Relaxed structures: I4/mmm La2BiO2(103) on Fm-3m Rb2S(111)

4 cells of La2BiO2(103) on 6 of Rb2S(111), with [3-3-1] along [10-1]; the film is strained by +4.8% and −2.5% in the plane and −1.2% along its normal. The learned potential PET-MAD placed the film on the substrate, for up to three pairs of terminations. DFT then relaxed up to 6 Å on each side of the interface, with the rest of the substrate held and the rest of the film rigid, and the same atoms of each slab alone.

The interface (16 Bi, 32 La, 32 O, 60 Rb and 30 S atoms), relaxed in r2SCAN+rVV10:
170
Lattice="-10.9133 0 0 2.7283 -14.1768 0 0 0 46.08" pbc="T T F"
Rb -5.457 -12.595 6.812
Rb 0 -12.595 6.812
Rb -8.185 -7.87 6.812
Rb -2.728 -7.87 6.812
Rb -5.457 -3.144 6.812
Rb 0 -3.144 6.812
S -8.183 -11.013 7.977
S -2.727 -11.013 7.977
S -5.455 -6.288 7.977
S 0.002 -6.288 7.977
S -8.183 -1.562 7.977
S -2.727 -1.562 7.977
Rb -8.183 -14.172 9.135
Rb -2.727 -14.172 9.135
Rb -5.455 -9.447 9.135
Rb 0.002 -9.447 9.135
Rb -8.183 -4.721 9.135
Rb -2.727 -4.721 9.135
Rb -8.185 -11.026 11.358
Rb -2.728 -11.026 11.358
Rb -5.457 -6.301 11.358
Rb 0 -6.301 11.358
Rb -8.185 -1.575 11.358
Rb -2.728 -1.575 11.358
S -5.457 -9.451 12.471
S 0 -9.451 12.471
S -8.185 -4.726 12.471
S -2.728 -4.726 12.471
S -5.457 0 12.471
S 0 0 12.471
Rb -5.457 -12.602 13.585
Rb 0 -12.602 13.585
Rb -8.185 -7.876 13.585
Rb -2.728 -7.876 13.585
Rb -5.457 -3.15 13.585
Rb 0 -3.15 13.585
Rb -5.457 -9.451 15.813
Rb 0 -9.451 15.813
Rb -8.185 -4.726 15.813
Rb -2.728 -4.726 15.813
Rb -5.457 0 15.813
Rb 0 0 15.813
S -5.457 -12.602 16.927
S 0 -12.602 16.927
S -8.185 -7.876 16.927
S -2.728 -7.876 16.927
S -5.457 -3.15 16.927
S 0 -3.15 16.927
Rb -8.185 -11.026 18.041
Rb -2.728 -11.026 18.041
Rb -5.457 -6.301 18.041
Rb 0 -6.301 18.041
Rb -8.185 -1.575 18.041
Rb -2.728 -1.575 18.041
Rb -5.457 -12.602 20.268
Rb 0 -12.602 20.268
Rb -8.185 -7.876 20.268
Rb -2.728 -7.876 20.268
Rb -5.457 -3.15 20.268
Rb 0 -3.15 20.268
S -8.185 -11.026 21.382
S -2.728 -11.026 21.382
S -5.457 -6.301 21.382
S 0 -6.301 21.382
S -8.185 -1.575 21.382
S -2.728 -1.575 21.382
Rb -5.466 -9.447 22.045
Rb -2.72 -14.152 22.509
Rb -0.033 -9.465 22.517
Rb -8.169 -4.735 22.503
Rb -2.734 -4.727 22.46
Rb -10.902 -0.007 22.47
Rb -8.329 -11.085 24.682
Rb -2.8 -11.07 24.723
Rb -5.493 -6.226 24.707
Rb 0.013 -6.455 24.754
Rb -8.008 -1.483 24.829
Rb -2.837 -1.475 25.015
S -5.573 -9.442 25.059
Rb 0.049 -3.204 25.626
S -2.62 -4.751 25.751
S -10.832 -0.116 25.776
S -8.15 -4.699 25.911
S -0.204 -9.434 25.989
S -2.88 -14.037 26.335
Rb -8.082 -8.049 26.278
Rb -3.04 -7.918 26.276
Rb -5.639 -12.263 26.499
Rb -5.242 -3.205 26.704
Rb 0.225 -12.711 26.798
O 0.102 -3.354 28.313
O -2.055 -7.082 28.633
O -6 -13.763 28.763
O -4.073 -10.452 28.836
La -1.732 -4.782 28.904
La -10.516 -1.084 28.927
La -8.88 -4.517 29.046
La -0.058 -8.179 29.198
La -6.806 -0.79 29.256
La -2.117 -11.586 29.373
Bi 1.837 -11.173 29.435
Bi -7.184 -7.948 29.527
Bi -5.294 -5.172 29.467
Bi -3.013 -1.188 29.485
La -3.785 -8.267 29.687
La -5.821 -11.675 29.848
O 0.239 -5.88 29.756
O -8.576 -2.273 29.782
O -3.808 -12.894 30.233
O -1.793 -9.444 30.159
O -8.557 -4.743 31.472
O 0.339 -8.302 31.574
O -6.471 -1.235 31.568
O -1.639 -11.887 31.652
La 0.607 -6.079 32.196
La -8.303 -2.549 32.226
La 0.327 -13.082 32.253
La -8.597 -9.465 32.313
La -6.641 -5.938 32.335
Bi -1 -2.772 32.267
La -4.548 -2.458 32.28
Bi -2.803 -5.771 32.4
La -3.435 -13.217 32.514
La -1.365 -9.662 32.463
Bi -6.961 -13.439 32.571
Bi -4.783 -9.631 32.684
O 0.531 -10.842 33.128
O -8.449 -7.232 33.148
O -6.413 -3.7 33.117
O -4.251 -0.22 33.117
O 0.627 -13.343 34.651
O -8.24 -9.799 34.651
O -6.193 -6.255 34.651
O -4.147 -2.711 34.651
La -6.346 -10.981 35.33
La -4.3 -7.437 35.33
La -2.254 -3.893 35.33
La -0.207 -0.349 35.33
La 0.846 -11.085 35.423
La -8.021 -7.541 35.423
La -5.975 -3.997 35.423
La -3.929 -0.453 35.423
Bi -2.641 -11.148 35.7
Bi -0.595 -7.604 35.7
Bi -9.462 -4.06 35.7
Bi -7.415 -0.515 35.7
O -8.128 -12.309 36.162
O -6.082 -8.764 36.162
O -4.036 -5.22 36.162
O -1.99 -1.676 36.162
O -6.158 -11.136 37.771
O -4.112 -7.592 37.771
O -2.066 -4.047 37.771
O -0.02 -0.503 37.771
Bi -0.797 -12.343 38.245
Bi 1.249 -8.799 38.245
Bi -7.618 -5.254 38.245
Bi -5.572 -1.71 38.245
La -7.95 -12.466 38.427
La -5.904 -8.921 38.427
La -3.858 -5.377 38.427
La -1.811 -1.833 38.427
La -4.268 -12.286 38.625
La -2.221 -8.742 38.625
La -0.175 -5.198 38.625
La -9.042 -1.654 38.625
O -6.09 -13.584 39.271
O -4.044 -10.04 39.271
O -1.997 -6.496 39.271
O 0.049 -2.952 39.271

The strained slab of I4/mmm La2BiO2(103) alone (16 Bi, 32 La and 32 O atoms), relaxed in r2SCAN+rVV10:
80
Lattice="-10.9133 0 0 2.7283 -14.1768 0 0 0 24" pbc="T T F"
O -6.213 -14.003 6.722
O -2.112 -6.949 6.687
O -0.143 -3.342 6.697
O -4.277 -10.441 6.77
Bi 1.233 -11.771 7.187
Bi -7.329 -7.506 7.181
Bi -5.585 -4.705 7.179
Bi -3.236 -0.399 7.197
La -1.879 -4.755 7.336
La -2.296 -11.577 7.428
La -3.947 -8.252 7.417
La -0.183 -8.069 7.359
La -9.091 -4.49 7.396
La 0.151 -1.154 7.411
La -7.023 -0.953 7.395
La -6.013 -11.835 7.475
O -1.962 -9.365 8.141
O 0.058 -5.866 8.097
O -8.793 -2.283 8.138
O -4.065 -12.932 8.175
O 0.257 -8.338 9.628
O -1.875 -11.826 9.723
O -8.677 -4.751 9.695
O -6.607 -1.23 9.657
La 0.14 -13.041 10.317
La -8.675 -9.524 10.322
La -6.666 -5.959 10.313
La -4.634 -2.42 10.33
Bi -1.11 -2.821 10.409
Bi -7.158 -13.331 10.499
La -3.63 -13.186 10.51
La -1.543 -9.633 10.482
Bi -4.992 -9.482 10.545
La 0.51 -6.124 10.459
Bi -2.922 -5.815 10.486
La -8.403 -2.548 10.485
O 0.408 -10.808 11.147
O -8.473 -7.309 11.148
O -6.445 -3.711 11.154
O -4.408 -0.2 11.16
O 0.553 -13.348 12.676
O -8.314 -9.804 12.676
O -6.268 -6.26 12.676
O -4.222 -2.716 12.676
La 0.771 -11.09 13.448
La -6.421 -10.986 13.356
La -8.096 -7.546 13.448
La -4.375 -7.442 13.356
La -6.05 -4.002 13.448
La -2.328 -3.898 13.356
La -4.004 -0.457 13.448
La -0.282 -0.354 13.356
Bi -2.716 -11.153 13.726
Bi -0.669 -7.609 13.726
Bi -9.537 -4.064 13.726
Bi -7.49 -0.52 13.726
O -8.203 -12.313 14.187
O -6.157 -8.769 14.187
O -4.111 -5.225 14.187
O -2.064 -1.681 14.187
O -6.233 -11.141 15.797
O -4.187 -7.596 15.797
O -2.141 -4.052 15.797
O -0.095 -0.508 15.797
Bi -0.872 -12.348 16.27
Bi 1.174 -8.803 16.27
Bi -7.693 -5.259 16.27
Bi -5.647 -1.715 16.27
La -8.025 -12.47 16.453
La -5.979 -8.926 16.453
La -3.932 -5.382 16.453
La -1.886 -1.838 16.453
La -4.342 -12.291 16.651
La -2.296 -8.747 16.651
La -0.25 -5.203 16.651
La -9.117 -1.659 16.651
O -6.165 -13.589 17.296
O -4.118 -10.045 17.296
O -2.072 -6.501 17.296
O -0.026 -2.956 17.296
